Relaxed structures from a DFT study of Ca on Al's site at the I2 stacking fault on (0001) in AlN (P63mc)

They can include metastable forms and reference structures, such as a clean host or a free molecule. Learned potentials proposed many of the starting structures, and made any amorphous part.

A guest at one site (Al119CaN120, charge -1), relaxed in r2SCAN:
240
Lattice="9.3213 -5.3817 0 0 10.7633 0 -1.5536 -0.8969 24.9637" pbc="T T T"
Al 3.107 -0.015 0.031
Al 1.54 2.699 0.031
Al 4.674 2.699 0.031
N 4.661 -2.697 1.881
N 7.761 -2.688 1.881
N 0.002 0.002 1.879
N 3.107 -0.041 1.929
N 6.211 0.002 1.879
N 1.517 2.712 1.929
N 4.696 2.712 1.929
N 7.773 2.693 1.881
N -0.006 5.386 1.881
N 3.107 5.379 1.879
N 6.219 5.386 1.881
N 1.552 8.066 1.881
Al 3.107 1.794 2.405
Al 6.214 -3.588 2.466
Al 1.547 -0.907 2.482
Al 4.666 -0.907 2.482
Al 7.765 -0.896 2.466
Al -0.013 1.794 2.482
Al 6.226 1.794 2.482
Al 1.547 4.496 2.482
Al 4.666 4.496 2.482
Al 7.769 4.486 2.466
Al 0 7.176 2.466
Al 3.107 7.173 2.466
N 3.107 1.794 4.343
N 6.214 -3.588 4.368
N 1.545 -0.901 4.378
N 4.668 -0.901 4.378
N 7.769 -0.898 4.368
N -0.009 1.79 4.378
N 6.222 1.79 4.378
N 1.553 4.494 4.378
N 4.66 4.494 4.378
N 7.766 4.484 4.368
N 0 7.176 4.368
N 3.107 7.177 4.368
Al 3.107 0.005 4.939
Al 1.557 2.688 4.939
Al 4.656 2.688 4.939
Al 4.661 -2.693 4.959
Al 7.765 -2.69 4.959
Al -0.004 -0.002 4.961
Al 6.217 -0.002 4.961
Al 7.769 2.692 4.959
Al -0.002 5.383 4.959
Al 3.107 5.386 4.961
Al 6.215 5.383 4.959
Al 1.553 8.071 4.959
N 3.106 0.001 6.844
N 1.554 2.691 6.844
N 4.659 2.691 6.845
N 4.66 -2.693 6.856
N 7.766 -2.689 6.856
N -0.002 0 6.857
N 6.215 0 6.857
N 7.769 2.692 6.856
N -0.002 5.383 6.856
N 3.107 5.383 6.857
N 6.216 5.383 6.856
N 1.553 8.071 6.856
Al 6.214 -3.587 7.445
Al 1.555 -0.896 7.439
Al 4.658 -0.896 7.439
Al 7.767 -0.897 7.446
Al 0.001 1.795 7.439
Al 3.106 1.794 7.435
Al 6.212 1.796 7.438
Al 1.553 4.483 7.439
Al 4.661 4.483 7.438
Al 7.768 4.485 7.446
Al 0 7.176 7.445
Al 3.107 7.175 7.446
N 6.213 -3.587 9.34
N 1.554 -0.896 9.336
N 4.659 -0.896 9.336
N 7.767 -0.897 9.34
N 0 1.795 9.336
N 3.106 1.794 9.334
N 6.213 1.795 9.335
N 1.553 4.484 9.336
N 4.661 4.484 9.335
N 7.768 4.485 9.34
N 0 7.175 9.34
N 3.106 7.176 9.34
Al 4.659 -2.69 9.931
Al 7.768 -2.691 9.931
Al 0.001 0.001 9.931
Al 3.106 0.001 9.93
Al 6.212 0.001 9.929
Al 1.554 2.69 9.93
Al 4.66 2.691 9.929
Al 7.767 2.691 9.931
Al 0 5.381 9.931
Al 3.107 5.38 9.929
Al 6.214 5.382 9.931
Al 1.553 8.074 9.931
N 4.659 -2.69 11.836
N 7.768 -2.691 11.836
N 0 0.001 11.837
N 3.106 0.001 11.837
N 6.212 0.001 11.834
N 1.553 2.69 11.837
N 4.66 2.691 11.834
N 7.768 2.691 11.836
N 0 5.38 11.836
N 3.107 5.38 11.834
N 6.214 5.383 11.836
N 1.553 8.073 11.836
Al 7.768 -4.484 12.447
Al 3.105 -1.793 12.447
Al 6.213 -1.793 12.442
Al 1.553 0.897 12.448
Al 4.659 0.898 12.446
Al 7.767 0.897 12.443
Al -0.001 3.587 12.447
Al 3.107 3.587 12.446
Al 6.214 3.588 12.442
Al 1.553 6.278 12.442
Al 4.66 6.279 12.443
Al 0 8.97 12.447
N 7.769 -4.483 14.349
N 3.105 -1.793 14.349
N 6.214 -1.793 14.341
N 4.659 0.899 14.349
N 7.767 0.897 14.343
N -0.001 3.586 14.349
N 3.107 3.586 14.349
N 6.214 3.588 14.341
N 1.553 6.279 14.341
N 4.66 6.279 14.343
N 0.001 8.97 14.349
N 1.553 0.897 14.35
Al 6.212 -3.586 14.957
Al 1.553 -0.894 14.968
Al 4.662 -0.898 14.956
Al 7.765 -0.896 14.957
Al 0.002 1.792 14.968
Al 3.104 1.793 14.968
Al 6.215 1.796 14.957
Al 1.553 4.487 14.956
Al 4.662 4.485 14.957
Al 7.765 4.484 14.956
Al 0 7.174 14.957
Al 3.106 7.174 14.957
N 6.21 -3.584 16.842
N 4.665 -0.899 16.839
N 7.763 -0.895 16.842
N 6.217 1.797 16.842
N 1.553 4.49 16.839
N 4.665 4.486 16.842
N 7.762 4.482 16.839
N 0 7.171 16.842
N 3.105 7.171 16.842
N 1.553 -0.893 16.861
N 0.002 1.792 16.861
N 3.104 1.792 16.86
Al 7.759 -4.489 17.444
Al 3.115 -1.799 17.444
Al 4.669 0.893 17.444
Al -0.001 3.598 17.444
Al 3.107 3.598 17.444
Al -0.009 8.965 17.444
Al 6.214 -1.794 17.456
Al 1.553 0.897 17.493
Al 7.767 0.897 17.453
Al 6.213 3.587 17.456
Al 1.553 6.28 17.456
Al 4.66 6.279 17.453
N 7.743 -4.496 19.319
N 3.129 -1.809 19.319
N 6.217 -1.795 19.348
N 4.684 0.886 19.319
N 7.767 0.897 19.337
N -0.003 3.615 19.319
N 3.109 3.615 19.319
N 6.211 3.586 19.348
N 1.553 6.282 19.348
N 4.66 6.279 19.337
N -0.023 8.954 19.319
N 1.553 0.897 19.405
Al 1.553 -0.955 19.934
Al 4.658 -0.896 19.948
Al -0.051 1.823 19.934
Al 3.157 1.823 19.934
Al 1.553 4.482 19.948
Al 7.769 4.486 19.948
Al 6.207 -3.588 19.955
Al 7.764 -0.891 19.955
Al 6.22 1.794 19.955
Al 4.663 4.491 19.955
Al -0.004 7.17 19.955
Al 3.11 7.17 19.955
N 1.553 -1.19 21.749
N -0.255 1.941 21.749
N 3.361 1.941 21.749
N 6.159 -3.573 21.849
N 4.647 -0.889 21.849
N 7.727 -0.857 21.849
N 6.268 1.809 21.849
N 1.553 4.469 21.849
N 4.7 4.525 21.849
N 7.781 4.493 21.849
N -0.015 7.121 21.849
N 3.121 7.121 21.849
Al 7.717 -4.456 22.434
Al 3.107 -1.851 22.434
Al 6.201 -1.787 22.44
Ca 1.553 0.897 22.414
Al 4.71 0.926 22.434
Al -0.05 3.617 22.434
Al 3.156 3.617 22.434
Al 6.226 3.595 22.44
Al 1.553 6.265 22.44
Al -0.001 8.912 22.434
Al 7.767 0.897 22.459
Al 4.66 6.279 22.459
N 7.763 -4.48 24.35
N 3.104 -1.8 24.35
N 6.21 -1.791 24.348
N 4.664 0.902 24.35
N -0.007 3.589 24.35
N 3.113 3.589 24.35
N 6.218 3.59 24.348
N 1.553 6.274 24.348
N 0.002 8.963 24.35
N 7.767 0.897 24.36
N 4.66 6.279 24.36
N 1.553 0.897 24.655
Al 6.212 -3.585 24.942
Al -1.547 -0.893 24.934
Al 4.653 -0.893 24.934
Al 7.764 -0.897 24.942
Al 6.216 1.797 24.942
Al 1.553 4.476 24.934
Al 4.664 4.485 24.942
Al 0.001 7.172 24.942
Al 3.105 7.172 24.942

A guest at one site (Al119CaN120, charge -1), relaxed in r2SCAN:
240
Lattice="9.3213 -5.3817 0 0 10.7633 0 -1.5536 -0.8969 24.9637" pbc="T T T"
N 4.665 -2.693 1.876
N 7.77 -2.685 1.877
N 3.111 -0.005 1.877
N 6.214 0 1.888
N 1.551 2.697 1.877
N 4.657 2.689 1.876
N 7.761 2.69 1.877
N 0 5.386 1.876
N 3.107 5.382 1.888
N 6.21 5.377 1.877
N 1.56 8.071 1.877
N 0 0 2.183
Al 6.222 -3.592 2.461
Al 1.567 -0.905 2.522
Al 4.663 -0.9 2.469
Al 7.77 -0.894 2.469
Al 0 1.809 2.522
Al 3.1 1.79 2.461
Al 6.211 1.794 2.469
Al 1.552 4.488 2.469
Al 4.659 4.482 2.469
Al 7.754 4.477 2.522
Al 0 7.184 2.461
Al 3.111 7.175 2.469
N 6.217 -3.589 4.37
N 1.59 -0.918 4.42
N 4.667 -0.899 4.372
N 7.767 -0.891 4.372
N 0 1.835 4.42
N 3.105 1.792 4.37
N 6.209 1.79 4.372
N 1.554 4.491 4.372
N 4.655 4.482 4.372
N 7.732 4.464 4.42
N 0 7.178 4.37
N 3.112 7.172 4.372
Al 0 0 4.896
Al 4.663 -2.692 4.957
Al 7.762 -2.68 4.973
Al 3.119 0 4.973
Al 6.214 0 4.957
Al 1.56 2.701 4.973
Al 4.659 2.69 4.957
Al 7.762 2.68 4.973
Al 0 5.384 4.957
Al 3.107 5.382 4.957
Al 6.202 5.382 4.973
Al 1.559 8.062 4.973
N 0 0 6.834
N 4.659 -2.69 6.858
N 7.76 -2.686 6.869
N 3.115 0.004 6.869
N 6.214 0 6.859
N 1.562 2.696 6.869
N 4.662 2.692 6.858
N 7.768 2.682 6.869
N 0 5.38 6.858
N 3.107 5.382 6.859
N 6.206 5.386 6.869
N 1.554 8.063 6.869
Al 1.549 -0.894 7.429
Al 4.663 -0.898 7.449
Al 7.767 -0.895 7.449
Al 0 1.789 7.429
Al 6.213 1.792 7.449
Al 1.554 4.487 7.449
Al 4.659 4.484 7.449
Al 7.772 4.487 7.429
Al 3.109 7.174 7.449
Al 6.211 -3.586 7.452
Al 3.111 1.796 7.452
Al 0 7.172 7.452
N 6.213 -3.587 9.348
N 1.553 -0.897 9.335
N 4.663 -0.898 9.347
N 7.768 -0.895 9.346
N 0 1.793 9.335
N 3.109 1.795 9.348
N 6.212 1.793 9.346
N 1.553 4.487 9.347
N 4.659 4.483 9.346
N 7.768 4.485 9.335
N 0 7.174 9.348
N 3.109 7.175 9.346
Al 4.661 -2.691 9.937
Al 7.77 -2.692 9.93
Al 0 0 9.926
Al 3.106 -0.001 9.93
Al 6.215 0 9.936
Al 1.552 2.69 9.93
Al 4.66 2.691 9.937
Al 7.768 2.693 9.93
Al 0 5.382 9.937
Al 3.107 5.382 9.936
Al 6.216 5.38 9.93
Al 1.554 8.075 9.93
N 4.661 -2.691 11.844
N 7.769 -2.691 11.839
N 0 0 11.837
N 3.107 0 11.84
N 6.215 0 11.843
N 1.553 2.691 11.84
N 4.661 2.691 11.844
N 7.768 2.692 11.84
N 0 5.382 11.844
N 3.107 5.382 11.843
N 6.215 5.381 11.84
N 1.554 8.074 11.839
Al 7.769 -4.485 12.445
Al 3.107 -1.793 12.446
Al 6.215 -1.795 12.447
Al 1.553 0.897 12.445
Al 4.66 0.897 12.447
Al 7.768 0.899 12.448
Al 0 3.587 12.446
Al 3.107 3.588 12.447
Al 6.215 3.588 12.448
Al 1.553 6.28 12.447
Al 4.662 6.278 12.448
Al 0 8.97 12.445
N 7.768 -4.485 14.35
N 3.107 -1.793 14.35
N 6.215 -1.795 14.351
N 1.553 0.897 14.35
N 4.661 0.897 14.351
N 7.768 0.899 14.352
N 0 3.587 14.35
N 3.108 3.588 14.351
N 6.215 3.588 14.352
N 1.553 6.28 14.351
N 4.662 6.278 14.352
N 0 8.97 14.35
Al 6.216 -3.588 14.961
Al 1.553 -0.897 14.961
Al 4.661 -0.897 14.958
Al 7.768 -0.897 14.957
Al -0.001 1.793 14.961
Al 3.107 1.794 14.957
Al 6.214 1.795 14.962
Al 1.554 4.485 14.958
Al 4.662 4.484 14.962
Al 7.768 4.485 14.962
Al 0 7.178 14.961
Al 3.107 7.176 14.957
N 4.661 -0.897 16.846
N 7.768 -0.897 16.844
N 3.107 1.794 16.844
N 1.554 4.485 16.846
N 3.107 7.176 16.844
N 6.217 -3.588 16.852
N 1.552 -0.898 16.851
N -0.002 1.793 16.851
N 6.214 1.796 16.852
N 4.662 4.483 16.852
N 7.768 4.485 16.852
N 0.001 7.178 16.852
Al 3.109 -1.795 17.448
Al 6.215 -1.792 17.448
Al 1.555 0.898 17.447
Al 4.658 0.897 17.448
Al 7.768 0.895 17.447
Al -0.001 3.59 17.448
Al 3.106 3.586 17.448
Al 1.556 6.279 17.448
Al 4.659 6.28 17.447
Al 7.768 -4.488 17.46
Al 6.217 3.59 17.46
Al -0.002 8.971 17.46
N 3.111 -1.797 19.334
N 6.215 -1.789 19.334
N 1.558 0.9 19.33
N 4.656 0.896 19.334
N 7.768 0.892 19.33
N -0.001 3.593 19.334
N 3.104 3.585 19.334
N 1.558 6.277 19.334
N 4.656 6.282 19.33
N 7.768 -4.488 19.352
N 6.217 3.59 19.352
N -0.003 8.972 19.352
Al 6.206 -3.582 19.936
Al 1.562 -0.892 19.936
Al 4.661 -0.897 19.944
Al 7.768 -0.898 19.948
Al 0.008 1.799 19.936
Al 3.108 1.795 19.948
Al 6.214 1.784 19.936
Al 1.554 4.485 19.944
Al 4.652 4.49 19.936
Al 0 7.166 19.936
Al 3.106 7.176 19.948
Al 7.768 4.485 19.985
N 6.192 -3.572 21.811
N 1.578 -0.885 21.811
N 4.661 -0.897 21.829
N 7.768 -0.9 21.84
N 0.022 1.809 21.811
N 3.11 1.796 21.84
N 6.212 1.768 21.811
N 1.554 4.485 21.829
N 4.637 4.496 21.811
N 0.002 7.149 21.811
N 3.104 7.178 21.84
N 7.768 4.485 21.896
Al 7.768 -4.427 22.425
Al 3.114 -1.793 22.447
Al 6.211 -1.788 22.447
Al 1.552 0.896 22.44
Al 4.658 0.891 22.447
Al 7.768 0.9 22.44
Al 0.004 3.594 22.447
Al 3.101 3.588 22.447
Al 6.164 3.559 22.425
Al 1.557 6.273 22.447
Al 4.663 6.278 22.44
Al 0.05 8.941 22.425
N 7.768 -4.191 24.241
N 5.96 3.441 24.241
N 0.254 8.823 24.241
N 3.162 -1.808 24.34
N 6.2 -1.739 24.34
N 1.54 0.889 24.341
N 4.621 0.857 24.34
N 7.768 0.913 24.341
N 0.015 3.642 24.34
N 3.053 3.573 24.34
N 1.594 6.239 24.34
N 4.674 6.271 24.341
Al 6.214 -3.53 24.925
Al 1.604 -0.925 24.925
Al 4.661 -0.897 24.95
Al 7.768 -0.883 24.932
Al 3.095 1.787 24.932
Al 6.165 1.765 24.925
Al 0 1.852 24.925
Al 1.554 4.485 24.95
Al 4.611 4.456 24.925
Ca 7.768 4.485 24.906
Al 0.05 7.147 24.925
Al 3.119 7.169 24.932
